Relaxed structures from a DFT study of La on Ta's site in Ta2O5 (C2/c)

They can include metastable forms and reference structures, such as a clean host or a free molecule. Learned potentials proposed many of the starting structures, and made any amorphous part.

A periodic cell (LaO120Ta47, charge +3, atomic moments summing to 0.9 μB), relaxed in r2SCAN:
168
Lattice="-12.8228 0 -0.0563 -3.7247 7.3006 -10.7666 -3.7247 -7.3006 -10.7666" pbc="T T T"
O -8.037 0.267 -20.127
O -10.665 -0.333 -19.521
O -13.118 0.29 -19.065
O -16 -0.28 -18.757
O -12.113 -2.094 -18.203
O -18.499 0.359 -18.16
Ta -16.72 1.234 -17.67
Ta -10.245 -1.18 -17.609
O -14.902 1.952 -17.569
Ta -6.673 -1.149 -17.454
O -8.479 -0.502 -17.471
Ta -13.136 1.307 -17.506
O -17.674 -2.087 -16.885
O -11.277 0.348 -16.895
O -17.682 2.806 -16.881
O -13.809 -0.249 -16.457
O -7.328 -2.691 -16.277
O -7.362 2.194 -16.286
O -16.644 0.281 -16.058
O -10.241 2.718 -16.06
O -10.268 -2.17 -16.034
O -12.777 -2.737 -15.503
O -6.335 -0.35 -15.457
O -12.756 2.067 -15.548
Ta -17.299 -1.205 -14.968
Ta -10.892 1.219 -14.981
Ta -10.901 -3.636 -14.919
O -15.525 -1.924 -14.852
Ta -13.777 -1.134 -14.878
O -15.546 2.921 -14.868
Ta -17.314 3.643 -14.949
O -9.127 -4.333 -14.784
O -9.127 0.488 -14.844
Ta -13.771 3.611 -14.796
Ta -7.327 -3.632 -14.724
Ta -7.355 1.202 -14.742
O -11.927 -0.337 -14.207
O -11.903 4.493 -14.222
O -5.446 -2.83 -14.104
O -5.503 2.108 -14.138
O -14.436 0.308 -13.69
O -14.418 5.121 -13.723
O -7.965 -2.163 -13.574
O -8.016 2.693 -13.608
O -14.69 -4.625 -13.537
O -10.926 -2.655 -13.358
O -17.322 -0.272 -13.37
O -10.904 2.136 -13.379
O -17.289 4.653 -13.389
O -16.971 -5.147 -13.288
O -13.427 -1.972 -12.905
O -6.861 -4.572 -12.777
O -6.99 0.358 -12.783
O -13.413 2.763 -12.842
O -6.991 5.234 -12.788
O -15.691 -5.37 -12.735
Ta -11.628 -6.126 -12.268
Ta -11.51 -1.097 -12.28
Ta -11.549 3.626 -12.255
O -9.865 -5.349 -12.188
Ta -5.147 1.243 -12.215
O -16.2 1.936 -12.154
O -9.791 4.376 -12.174
Ta -5.134 6.112 -12.188
Ta -5.226 -3.557 -12.148
O -16.203 -2.9 -12.125
O -9.767 -0.405 -12.13
Ta -14.421 1.236 -12.092
Ta -8.017 3.682 -12.056
Ta -14.414 5.975 -12.076
Ta -8.088 -6.071 -12.045
Ta -14.36 -3.259 -12.028
Ta -8.013 -1.144 -12.032
O -12.566 5.16 -11.569
O -12.923 -4.606 -11.461
O -12.586 0.362 -11.522
O -6.188 2.777 -11.458
O -6.168 -2.082 -11.411
O -8.7 -2.655 -10.96
O -15.064 -0.326 -10.982
O -15.129 4.486 -11.012
O -8.703 2.2 -10.913
O -8.714 7.053 -10.948
O -11.718 -2.206 -10.797
O -11.586 -7.02 -10.678
O -4.992 -4.683 -10.664
O -11.573 2.69 -10.663
O -5.168 5.095 -10.654
O -5.168 0.288 -10.625
O -7.694 -5.153 -10.179
O -14.004 6.772 -10.243
O -14.251 -2.889 -10.126
O -7.672 -0.315 -10.097
O -14.097 2.061 -10.122
O -7.68 4.543 -10.113
La -15.239 -5.921 -9.838
Ta -12.207 -3.712 -9.576
Ta -12.301 6.056 -9.55
Ta -5.878 -6.136 -9.539
O -10.451 -4.374 -9.532
Ta -5.837 -1.156 -9.468
O -10.488 0.48 -9.466
Ta -12.259 1.223 -9.537
Ta -5.845 3.619 -9.522
O -10.491 5.328 -9.511
Ta -8.674 -3.632 -9.396
O -4.083 -1.907 -9.404
Ta -8.734 1.225 -9.352
O -4.08 2.9 -9.393
Ta -15.13 3.611 -9.383
Ta -8.76 6.048 -9.368
Ta -15.158 -1.142 -9.321
O -13.175 -5.149 -8.765
O -6.868 -2.729 -8.789
O -13.281 -0.354 -8.829
O -6.883 2.107 -8.757
O -13.275 4.48 -8.808
O -9.404 -2.138 -8.312
O -3.086 -4.445 -8.212
O -3.008 0.33 -8.221
O -9.399 2.685 -8.209
O -2.946 5.124 -8.228
O -5.87 -5.091 -7.978
O -12.188 -2.685 -8.039
O -12.264 2.151 -7.951
O -5.864 4.634 -7.975
O -5.818 -0.225 -7.893
O -8.373 -4.481 -7.466
O -14.743 -2.048 -7.458
O -8.353 0.346 -7.411
O -14.779 2.77 -7.422
Ta -6.466 -3.615 -6.873
Ta -12.874 -1.265 -6.926
Ta -12.941 3.686 -6.867
O -11.134 -0.477 -6.773
Ta -6.579 1.248 -6.799
O -11.172 4.399 -6.776
O -4.75 -2.854 -6.684
Ta -9.379 -1.237 -6.718
O -4.791 2.005 -6.713
Ta -9.407 3.695 -6.656
Ta -2.963 -3.612 -6.642
Ta -3.058 1.304 -6.629
O -7.529 -2.064 -6.1
O -13.902 0.343 -6.145
O -7.57 2.789 -6.056
O -10.032 -2.731 -5.615
O -3.594 -0.231 -5.528
O -10.075 2.2 -5.501
O -12.904 -2.164 -5.323
O -12.921 2.728 -5.27
O -6.542 0.284 -5.235
O -9.042 -0.365 -4.762
O -2.584 -2.721 -4.655
O -2.58 2.093 -4.694
Ta -13.584 1.1 -4.408
Ta -7.154 -1.298 -4.179
O -11.828 0.496 -4.111
O -5.383 -1.935 -4.04
Ta -9.985 1.102 -4.032
Ta -3.61 -1.211 -3.947
O -8.344 2.162 -3.378
O -1.765 -0.274 -3.35
O -4.312 0.297 -2.864
O -7.254 -0.264 -2.612
O -9.761 0.342 -2.066
O -12.45 -0.492 -1.285
O -2.498 0.333 -0.704

A periodic cell (LaO50Ta19, charge +2), relaxed in r2SCAN:
70
Lattice="6.4114 -7.3006 0.0282 -7.7548 -2.4335 5.341 -5.068 -7.3006 -5.3974" pbc="T T T"
O 0.906 -14.297 -4.45
Ta -0.927 -13.325 -4.122
Ta -3.651 -10.818 -4.03
O -1.736 -10.074 -3.401
O -1.788 -14.903 -3.312
O -4.248 -9.341 -2.928
O 1.887 -11.743 -2.751
O -0.741 -12.42 -2.538
O -7.174 -9.995 -2.508
O -0.758 -7.533 -2.503
O -3.24 -11.682 -2.122
O 3.144 -9.411 -1.992
O -3.237 -6.885 -1.926
Ta -1.33 -10.809 -1.487
Ta -4.08 -13.126 -1.351
Ta -7.804 -8.497 -1.45
O -6.052 -7.732 -1.417
Ta -4.251 -8.402 -1.309
Ta 2.093 -6.079 -1.282
Ta -1.419 -6.049 -1.34
O -5.957 -12.827 -1.245
Ta 2.103 -10.977 -1.156
O 0.37 -10.102 -1.209
O 0.36 -5.336 -1.224
O -8.767 -11.863 -0.787
O -2.423 -9.346 -0.729
O 3.881 -6.957 -0.685
O -2.657 -14.346 -0.559
O -2.465 -4.499 -0.609
O 1.394 -2.733 -0.281
O -4.924 -10.024 -0.247
O 1.447 -7.539 -0.072
O -4.964 -5.165 -0.133
O -1.522 -11.885 0.026
O -7.799 -9.407 0.147
O -1.463 -2.174 0.144
O -7.783 -14.346 0.153
O -1.406 -7.025 0.235
O -10.243 -10.254 0.559
O -4.026 -12.646 0.694
O -3.941 -7.678 0.666
O 2.47 -5.165 0.704
O -3.934 -2.744 0.774
Ta -2.097 -8.579 1.232
La -11.159 -8.183 1.152
O -6.736 -11.678 1.265
Ta -8.499 -10.902 1.262
Ta -4.998 -10.937 1.338
O -6.695 -6.792 1.307
Ta -8.403 -5.98 1.295
Ta -2.109 -3.668 1.301
O -0.334 -9.287 1.4
Ta -4.91 -6.137 1.443
O -0.31 -4.324 1.417
Ta 1.417 -8.53 1.477
O -3.168 -10.09 1.959
O -3.056 -5.246 2.022
O -9.28 -7.43 2.208
O -5.688 -9.489 2.493
O -5.571 -4.579 2.474
O 0.791 -7.045 2.678
O -2.09 -7.64 2.839
O -8.331 -4.921 2.802
O -4.591 -6.977 3.369
O -4.618 -2.063 3.401
Ta -2.983 -10.998 3.938
Ta -2.679 -6.158 3.929
O -1.009 -10.175 4.127
Ta -5.394 -3.734 4.1
O -1.3 -9.022 4.912

A periodic cell (LaO50Ta19, charge +2), relaxed in r2SCAN:
70
Lattice="6.4114 -7.3006 0.0282 -7.7548 -2.4335 5.341 -5.068 -7.3006 -5.3974" pbc="T T T"
La -3.747 -6.31 -4.343
Ta -0.838 -13.467 -4.106
Ta -3.592 -10.838 -4.082
O -5.748 -7.153 -3.964
O -1.73 -10.16 -3.401
O -1.932 -14.929 -3.291
O 2.208 -11.65 -2.954
O -4.254 -9.376 -2.97
O -7.185 -10.016 -2.585
O -0.816 -7.608 -2.568
O -0.754 -12.461 -2.518
O -3.281 -11.746 -2.16
O 3.134 -9.335 -1.987
O -3.32 -6.951 -1.944
Ta -1.374 -10.938 -1.477
Ta -7.861 -8.564 -1.486
Ta -1.503 -6.109 -1.486
Ta -4.125 -13.196 -1.411
O -5.978 -12.828 -1.257
O 0.382 -10.251 -1.279
Ta -4.304 -8.507 -1.313
O -6.104 -7.846 -1.316
O 0.293 -5.366 -1.33
Ta 2.066 -5.964 -1.197
Ta 2.201 -10.792 -1.064
O -8.774 -11.95 -0.829
O -2.425 -9.404 -0.761
O 3.916 -6.978 -0.688
O -2.455 -4.498 -0.688
O -2.735 -14.391 -0.609
O 1.401 -2.868 -0.385
O -4.901 -5.183 -0.292
O -4.882 -10.087 -0.217
O 1.432 -7.546 -0.119
O -1.757 -11.989 0.037
O -7.697 -14.483 0.121
O -7.865 -9.478 0.106
O -1.424 -7.035 0.138
O -1.436 -2.216 0.102
O -10.227 -10.449 0.47
O -3.939 -7.717 0.637
O 2.436 -5.173 0.661
O -3.954 -2.75 0.68
O -4.132 -12.674 0.796
O -5.421 -13.57 1.1
Ta -8.483 -11.005 1.205
Ta -2.077 -8.555 1.168
O -0.336 -9.321 1.317
O -6.674 -6.805 1.278
Ta -8.432 -6.169 1.31
Ta -4.871 -6.114 1.319
Ta -2.008 -3.725 1.252
O -6.693 -11.593 1.35
O -0.26 -4.386 1.405
Ta -5.003 -10.728 1.514
Ta 1.386 -8.499 1.454
O -3.044 -5.267 1.935
O -3.113 -10.095 1.999
O -9.442 -7.615 2.029
O -5.576 -4.597 2.333
O -5.715 -9.313 2.484
O 0.662 -7.058 2.608
O -2.073 -7.648 2.785
O -8.466 -5.065 2.782
O -4.583 -6.969 3.326
O -4.651 -2.13 3.333
Ta -2.708 -6.2 3.933
Ta -2.701 -10.878 3.968
Ta -5.545 -3.77 3.983
O -7.31 -2.897 4.124

A periodic cell (LaO120Ta47, charge +4), relaxed in r2SCAN:
168
Lattice="-12.8228 0 -0.0563 -3.7247 7.3006 -10.7666 -3.7247 -7.3006 -10.7666" pbc="T T T"
O -7.947 0.407 -20.112
O -10.618 -0.431 -19.501
O -13.076 0.275 -19.062
O -16.239 -0.215 -18.755
O -12.098 -2.124 -18.188
O -18.754 0.632 -17.985
O -6.974 1.625 -17.799
Ta -10.239 -1.278 -17.582
Ta -16.529 1.344 -17.621
O -8.473 -0.574 -17.459
Ta -12.994 1.216 -17.495
O -14.783 1.98 -17.51
Ta -6.759 -1.409 -17.316
O -17.662 -2.079 -16.9
O -11.219 0.333 -16.886
O -17.652 2.831 -16.83
O -13.756 -0.267 -16.443
O -7.267 2.047 -16.421
O -7.391 -2.834 -16.29
O -16.658 0.301 -16.078
O -10.23 -2.208 -15.995
O -10.157 2.717 -16.042
O -12.729 -2.769 -15.503
O -6.343 -0.394 -15.472
O -12.663 2.055 -15.521
Ta -17.247 -1.212 -14.984
Ta -10.84 1.224 -14.95
Ta -10.918 -3.692 -14.894
O -15.479 -1.913 -14.929
Ta -13.714 -1.179 -14.863
Ta -17.168 3.627 -14.856
O -9.133 -4.41 -14.76
O -9.05 0.486 -14.836
O -15.453 2.881 -14.833
Ta -13.652 3.616 -14.797
Ta -7.362 -3.767 -14.625
Ta -7.285 1.055 -14.535
O -11.857 -0.344 -14.204
O -11.865 4.498 -14.193
O -5.469 -2.774 -14.136
O -5.457 2.105 -14.149
O -14.374 0.286 -13.692
O -7.951 2.728 -13.717
O -14.399 5.091 -13.735
O -7.987 -2.163 -13.634
O -17.367 -5.111 -13.479
O -14.516 -4.66 -13.455
O -17.3 -0.228 -13.414
O -10.834 2.135 -13.357
O -10.883 -2.691 -13.341
O -17.244 4.646 -13.333
O -13.364 -2.026 -12.917
O -6.982 -4.502 -12.751
O -6.976 0.329 -12.781
O -13.336 2.763 -12.832
O -6.976 5.249 -12.767
O -16.166 -2.642 -12.392
Ta -5.001 -3.601 -12.317
Ta -11.441 -1.122 -12.288
Ta -11.626 -6.117 -12.195
Ta -14.395 -3.34 -12.159
Ta -5.041 1.256 -12.185
O -16.123 1.955 -12.158
Ta -11.49 3.638 -12.223
Ta -5.114 6.153 -12.154
O -9.856 -5.337 -12.071
O -9.702 -0.473 -12.108
Ta -14.331 1.234 -12.111
Ta -7.957 3.645 -12.089
O -9.726 4.36 -12.147
Ta -14.409 5.941 -12.099
Ta -7.949 -1.325 -11.99
Ta -8.078 -5.988 -11.923
O -6.138 -2.123 -11.471
O -12.538 0.353 -11.522
O -6.137 2.77 -11.492
O -12.524 5.156 -11.523
O -12.86 -4.634 -11.37
O -16.609 -4.761 -11.146
O -15.039 -0.301 -11.008
O -8.643 2.143 -10.974
O -15.099 4.456 -11.026
O -8.713 -2.742 -10.941
O -8.66 7.04 -10.911
O -11.668 -2.179 -10.757
O -11.594 -7.023 -10.596
O -5.109 0.26 -10.64
O -11.523 2.683 -10.647
O -5.169 5.137 -10.624
O -5.089 -4.464 -10.459
O -14.251 -2.915 -10.164
O -14.02 6.694 -10.24
O -7.654 -5.153 -10.101
O -7.629 -0.365 -10.107
O -14.051 2.052 -10.123
O -7.67 4.494 -10.121
La -15.035 -6.002 -9.841
Ta -12.216 -3.628 -9.566
Ta -5.907 -6.251 -9.451
Ta -5.794 -1.223 -9.51
O -10.441 0.462 -9.466
Ta -12.208 1.193 -9.543
Ta -5.829 3.612 -9.523
O -10.492 5.336 -9.459
Ta -12.295 6.029 -9.537
O -10.467 -4.354 -9.444
O -4.027 -1.959 -9.447
Ta -15.108 -1.174 -9.403
Ta -8.668 1.191 -9.396
O -4.054 2.904 -9.419
Ta -15.096 3.578 -9.393
Ta -8.725 5.99 -9.369
Ta -8.696 -3.623 -9.294
O -6.827 -2.767 -8.775
O -13.252 -0.369 -8.808
O -6.842 2.069 -8.79
O -13.246 4.457 -8.811
O -13.243 -5.026 -8.622
O -9.351 -2.116 -8.254
O -2.966 0.252 -8.225
O -9.356 2.655 -8.239
O -2.89 5.139 -8.227
O -12.194 -2.615 -8.019
O -12.225 2.122 -7.954
O -5.866 -5.155 -7.924
O -5.797 -0.28 -7.932
O -5.835 4.546 -7.933
O -14.738 -2.136 -7.495
O -8.314 -4.485 -7.421
O -8.311 0.339 -7.418
O -14.759 2.744 -7.442
Ta -6.433 -3.639 -6.865
Ta -12.819 -1.166 -6.868
Ta -12.906 3.64 -6.878
O -4.582 -3.041 -6.813
Ta -6.511 1.225 -6.83
O -11.143 4.359 -6.792
O -11.086 -0.462 -6.706
O -4.729 1.936 -6.737
Ta -9.378 3.621 -6.67
Ta -9.299 -1.185 -6.643
Ta -2.978 1.225 -6.633
Ta -2.793 -3.388 -6.336
O -7.472 -2.079 -6.085
O -13.919 0.324 -6.137
O -7.532 2.754 -6.066
O -9.975 -2.734 -5.601
O -3.586 -0.308 -5.516
O -10.057 2.19 -5.471
O -12.943 -2.186 -5.308
O -12.915 2.688 -5.3
O -6.493 0.279 -5.243
O -9.012 -0.326 -4.699
O -2.626 2.053 -4.713
O -2.638 -2.759 -4.607
Ta -13.571 1.156 -4.245
Ta -7.155 -1.221 -4.136
O -11.814 0.457 -4.051
O -5.38 -1.914 -4.01
Ta -10.055 1.197 -3.914
Ta -3.678 -1.059 -3.815
O -1.774 -0.337 -3.338
O -8.247 2.115 -3.326
O -4.339 0.394 -2.819
O -7.197 -0.263 -2.539
O -9.713 0.298 -1.997
O -12.413 -0.47 -1.299
O -2.433 0.404 -0.671

A periodic cell (LaO50Ta19, charge +4), relaxed in HSE06:
70
Lattice="6.4114 -7.3006 0.0282 -7.7548 -2.4335 5.341 -5.068 -7.3006 -5.3974" pbc="T T T"
Ta -0.778 -13.433 -4.117
Ta -3.536 -10.835 -4.05
O -5.622 -6.993 -3.988
O -1.736 -10.078 -3.416
O -1.938 -14.86 -3.294
O -4.209 -9.351 -2.922
O -0.743 -12.397 -2.564
O -7.172 -9.919 -2.608
O -1.052 -7.5 -2.608
O -3.224 -11.732 -2.136
O 3.121 -9.425 -2.041
O -3.59 -6.632 -1.806
O -4.591 -5.65 -1.667
Ta -1.339 -10.919 -1.495
Ta -7.868 -8.455 -1.46
Ta -1.381 -5.982 -1.454
O -5.03 -14.82 -1.355
O -6.028 -12.475 -1.372
O 0.487 -10.334 -1.37
O -6.091 -7.85 -1.303
O 0.36 -5.351 -1.297
Ta -4.377 -8.675 -1.221
Ta -4.206 -12.964 -1.139
Ta 2.112 -6.108 -1.12
Ta 2.28 -10.729 -0.974
O -8.816 -11.935 -0.786
O -2.447 -9.361 -0.751
O 3.928 -6.967 -0.668
O -2.573 -14.245 -0.603
O -2.462 -4.473 -0.643
O -4.896 -5.279 -0.327
O 1.412 -2.801 -0.327
O -4.945 -10.168 -0.222
O 1.415 -7.54 -0.014
O -7.594 -14.427 0.101
O -1.583 -11.885 0.053
O -7.861 -9.436 0.098
O -1.495 -7.017 0.077
O -1.505 -2.2 0.074
O -10.271 -10.285 0.432
O -4.005 -7.714 0.624
O 2.489 -5.131 0.63
O -4.123 -12.635 0.741
O -4.013 -2.765 0.722
La -11.457 -8.433 0.822
Ta -8.545 -10.916 1.172
Ta -2.119 -8.529 1.166
O -6.682 -6.77 1.336
Ta -8.438 -6.092 1.26
Ta -1.955 -3.689 1.322
O -6.755 -11.63 1.355
O -0.349 -9.22 1.37
O -0.221 -4.338 1.41
Ta -5.04 -10.871 1.534
Ta 1.395 -8.528 1.561
Ta -4.869 -6.25 1.603
O -3.155 -10.056 2.011
O -3.065 -5.206 1.967
O -9.531 -7.465 2.087
O -5.556 -4.565 2.306
O -5.703 -9.43 2.558
O -2.194 -7.529 2.715
O 0.592 -7.076 2.806
O -8.465 -5.006 2.751
O -4.621 -6.973 3.347
O -4.609 -2.118 3.323
Ta -2.645 -10.873 3.943
Ta -2.609 -6.096 3.96
Ta -5.551 -3.782 3.998
O -7.307 -2.902 4.098

A periodic cell (LaO50Ta19, charge +3, net moment 1 μB), relaxed in HSE06:
70
Lattice="6.4114 -7.3006 0.0282 -7.7548 -2.4335 5.341 -5.068 -7.3006 -5.3974" pbc="T T T"
Ta -0.78 -13.475 -4.112
Ta -3.582 -10.863 -4.018
O -5.646 -7.048 -3.955
O -1.756 -10.09 -3.362
O -2.002 -14.864 -3.266
O 2.018 -11.823 -2.752
O -4.245 -9.402 -2.827
O -7.233 -9.966 -2.558
O -0.748 -12.432 -2.545
O -0.923 -7.557 -2.505
O -3.259 -11.732 -2.088
O 3.169 -9.376 -1.985
O -3.294 -6.97 -1.942
Ta -1.268 -10.963 -1.494
Ta -7.946 -8.54 -1.46
Ta -1.371 -6.001 -1.404
O -6.02 -12.683 -1.269
O -6.164 -7.816 -1.309
O 0.383 -5.33 -1.274
Ta -4.175 -12.994 -1.175
Ta 2.183 -10.966 -1.218
O 0.403 -10.199 -1.219
Ta -4.462 -8.589 -1.2
Ta 2.133 -6.048 -1.165
O -8.805 -11.899 -0.68
O -2.406 -9.422 -0.692
O -2.802 -14.362 -0.592
O 3.926 -6.985 -0.617
O -2.438 -4.524 -0.621
O 1.4 -2.781 -0.252
O -4.927 -10.104 -0.149
O 1.451 -7.531 -0.064
O -4.899 -5.173 -0.132
O -1.574 -11.983 0.021
O -7.645 -14.466 0.12
O -7.889 -9.428 0.137
O -1.462 -2.224 0.116
O -1.441 -7.014 0.164
O -10.289 -10.268 0.526
O -4.094 -12.608 0.715
O -3.928 -7.699 0.65
O 2.457 -5.13 0.672
O -3.936 -2.78 0.736
La -11.516 -8.331 0.919
Ta -2.096 -8.642 1.024
Ta -8.569 -10.921 1.245
O -0.342 -9.249 1.333
Ta -8.451 -6.108 1.289
Ta -2.047 -3.701 1.3
O -6.764 -11.615 1.357
Ta 1.477 -8.626 1.411
O -6.691 -6.777 1.351
Ta -4.896 -6.109 1.425
O -0.279 -4.32 1.45
Ta -5.04 -10.909 1.563
O -3.132 -10.001 2.044
O -3.007 -5.285 2.047
O -9.421 -7.549 2.101
O -5.526 -4.648 2.523
O -5.693 -9.428 2.565
O 0.493 -7.096 2.735
O -8.458 -5.022 2.754
O -1.725 -7.604 2.918
O -4.421 -7.051 3.358
O -4.68 -2.098 3.362
O -0.476 -7.819 3.474
Ta -2.765 -10.93 3.97
Ta -2.777 -6.058 4.027
O -0.976 -10.222 4.149
Ta -5.653 -3.686 4.097

A periodic cell (LaO50Ta19, charge +2), relaxed in HSE06:
70
Lattice="6.4114 -7.3006 0.0282 -7.7548 -2.4335 5.341 -5.068 -7.3006 -5.3974" pbc="T T T"
Ta -0.801 -13.477 -4.123
Ta -3.593 -10.858 -4.002
O -5.679 -7.069 -3.948
O -1.747 -10.099 -3.354
O -2.007 -14.867 -3.257
O 2.001 -11.751 -2.784
O -4.265 -9.42 -2.841
O -7.232 -9.97 -2.569
O -0.756 -12.438 -2.547
O -0.788 -7.579 -2.515
O -3.266 -11.745 -2.079
O 3.176 -9.362 -1.97
O -3.295 -6.965 -1.896
Ta -1.263 -10.968 -1.486
Ta -7.909 -8.54 -1.461
Ta -1.507 -6.102 -1.435
O -6.023 -12.692 -1.266
Ta -4.369 -8.443 -1.284
O -6.149 -7.804 -1.317
O 0.314 -5.389 -1.287
Ta -4.177 -13.008 -1.16
Ta 2.199 -10.95 -1.227
O 0.402 -10.203 -1.203
Ta 2.056 -6.028 -1.161
O -8.797 -11.903 -0.692
O -2.385 -9.42 -0.695
O -2.794 -14.367 -0.587
O 3.919 -6.987 -0.613
O -2.445 -4.515 -0.615
O 1.409 -2.796 -0.247
O -4.873 -10.01 -0.127
O -4.904 -5.158 -0.121
O -1.56 -11.991 0.031
O 1.45 -7.537 -0.049
O -7.664 -14.464 0.129
O -7.884 -9.433 0.128
O -1.455 -2.222 0.134
O -1.438 -7.024 0.185
O -10.265 -10.295 0.538
O -4.074 -12.587 0.715
O -3.906 -7.687 0.703
O 2.439 -5.145 0.682
O -3.934 -2.78 0.742
Ta -2.101 -8.655 1.028
La -11.51 -8.395 1.016
O -6.728 -11.619 1.315
Ta -8.527 -10.937 1.254
O -0.341 -9.263 1.346
Ta -8.452 -6.112 1.303
Ta -2.041 -3.716 1.29
Ta 1.476 -8.634 1.425
O -6.693 -6.782 1.358
Ta -4.895 -6.109 1.424
O -0.28 -4.341 1.444
Ta -5.016 -10.855 1.51
O -3.108 -10.013 2.059
O -9.435 -7.56 2.094
O -3.009 -5.291 2.051
O -5.525 -4.647 2.534
O -5.674 -9.423 2.575
O 0.487 -7.108 2.74
O -8.464 -5.032 2.766
O -1.733 -7.623 2.93
O -4.449 -7.04 3.381
O -4.677 -2.104 3.37
O -0.481 -7.834 3.488
Ta -2.783 -10.927 3.985
Ta -2.792 -6.071 4.026
Ta -5.646 -3.686 4.104
O -7.386 -2.936 4.133

A periodic cell (LaO50Ta19, charge +1, net moment 1 μB), relaxed in HSE06:
70
Lattice="6.4114 -7.3006 0.0282 -7.7548 -2.4335 5.341 -5.068 -7.3006 -5.3974" pbc="T T T"
Ta -0.779 -13.49 -4.134
Ta -3.598 -10.905 -4.012
O -5.602 -6.998 -3.988
O -1.748 -10.089 -3.363
O -1.833 -14.96 -3.296
O -4.26 -9.416 -2.858
O 1.989 -11.752 -2.715
O -0.768 -12.458 -2.541
O -7.219 -10.024 -2.503
O -0.794 -7.578 -2.484
O -3.269 -11.693 -2.058
O 3.163 -9.376 -1.973
O -3.284 -6.957 -1.88
Ta -1.286 -10.979 -1.505
Ta -4.183 -13.122 -1.372
Ta -7.887 -8.543 -1.448
Ta -1.51 -6.086 -1.402
O -6.042 -12.728 -1.322
Ta -4.351 -8.45 -1.31
O -6.129 -7.802 -1.323
O 0.326 -5.415 -1.29
Ta 2.166 -10.92 -1.165
O 0.372 -10.19 -1.204
Ta 2.077 -6.067 -1.209
O -8.807 -11.856 -0.684
O -2.389 -9.404 -0.702
O -2.742 -14.37 -0.602
O 3.955 -6.973 -0.632
O -2.457 -4.512 -0.6
O 1.447 -2.782 -0.224
O -4.873 -10.009 -0.136
O 1.489 -7.579 -0.104
O -4.92 -5.143 -0.086
O -1.549 -11.955 0.045
O -1.469 -2.213 0.149
O -7.719 -14.402 0.155
O -7.861 -9.42 0.155
O -1.447 -7.006 0.227
O -10.274 -10.245 0.554
O -4.086 -12.651 0.661
O -3.915 -7.685 0.714
O 2.439 -5.168 0.675
O -3.94 -2.75 0.792
Ta -2.126 -8.666 1.027
La -11.466 -8.273 0.997
O -6.746 -11.617 1.297
Ta -8.551 -10.905 1.272
O -6.723 -6.772 1.334
Ta -8.502 -6.101 1.263
Ta -2.097 -3.697 1.314
Ta -4.998 -10.946 1.441
O -0.353 -9.21 1.372
Ta -4.93 -6.127 1.441
O -0.309 -4.31 1.422
Ta 1.439 -8.514 1.475
O -3.105 -10.043 2.032
O -9.428 -7.563 2.11
O -3.017 -5.305 2.06
O 0.875 -6.901 2.533
O -5.637 -9.471 2.555
O -5.527 -4.651 2.555
O -8.5 -5.059 2.754
O -1.823 -7.715 3.04
O -4.474 -7.03 3.38
O -4.675 -2.077 3.394
O -0.742 -8.011 3.701
Ta -2.806 -10.961 3.978
Ta -2.805 -6.029 4.045
Ta -5.635 -3.663 4.112
O -7.405 -3.024 4.112

A periodic cell (LaO50Ta19), relaxed in HSE06:
70
Lattice="6.4114 -7.3006 0.0282 -7.7548 -2.4335 5.341 -5.068 -7.3006 -5.3974" pbc="T T T"
Ta -0.817 -13.441 -4.099
Ta -3.608 -10.884 -4.003
O -5.692 -7.053 -3.962
O -1.754 -10.091 -3.378
O -1.936 -14.888 -3.281
O -4.259 -9.434 -2.864
O 1.999 -11.742 -2.808
O -7.165 -9.932 -2.619
O -0.784 -7.574 -2.583
O -0.772 -12.397 -2.549
O -3.272 -11.783 -2.112
O 3.173 -9.359 -1.972
O -3.28 -6.968 -1.933
Ta -1.333 -10.902 -1.455
Ta -1.502 -6.097 -1.475
Ta -7.854 -8.48 -1.444
O -4.969 -14.919 -1.294
O -6.057 -12.565 -1.348
Ta 2.179 -10.935 -1.251
Ta -4.273 -8.481 -1.279
O -6.073 -7.833 -1.307
O 0.318 -5.4 -1.314
O 0.374 -10.19 -1.223
Ta 2.077 -6.012 -1.186
Ta -4.246 -13.038 -1.139
O -8.817 -11.938 -0.755
O -2.426 -9.388 -0.709
O -2.453 -4.516 -0.667
O -2.52 -14.261 -0.611
O 3.926 -6.968 -0.648
O -4.923 -5.145 -0.152
O 1.419 -2.774 -0.235
O -4.876 -10.05 -0.134
O 1.448 -7.507 0.005
O -7.659 -14.447 0.109
O -1.55 -11.906 0.076
O -7.834 -9.474 0.087
O -1.428 -7.04 0.125
O -1.448 -2.208 0.096
O -10.232 -10.285 0.509
O -4.071 -12.634 0.723
O -3.941 -7.675 0.664
O 2.446 -5.151 0.667
O -3.933 -2.766 0.715
La -11.505 -8.42 0.981
Ta -8.514 -10.97 1.201
Ta -2.087 -8.541 1.2
O -6.713 -11.653 1.309
O -6.681 -6.788 1.337
Ta -8.425 -6.11 1.269
Ta -2.057 -3.675 1.273
O -0.324 -9.239 1.399
Ta -4.885 -6.094 1.4
O -0.293 -4.353 1.382
Ta -4.998 -10.868 1.506
Ta 1.481 -8.628 1.458
O -3.115 -10.06 2.019
O -9.413 -7.557 2.05
O -3.073 -5.214 1.996
O -5.584 -4.615 2.478
O -5.677 -9.446 2.57
O -2.144 -7.553 2.752
O 0.631 -7.153 2.836
O -8.471 -5.035 2.758
O -4.579 -2.143 3.345
O -4.596 -6.974 3.385
Ta -2.746 -10.901 3.959
Ta -2.722 -6.138 3.958
O -0.945 -10.226 4.133
Ta -5.591 -3.7 4.074
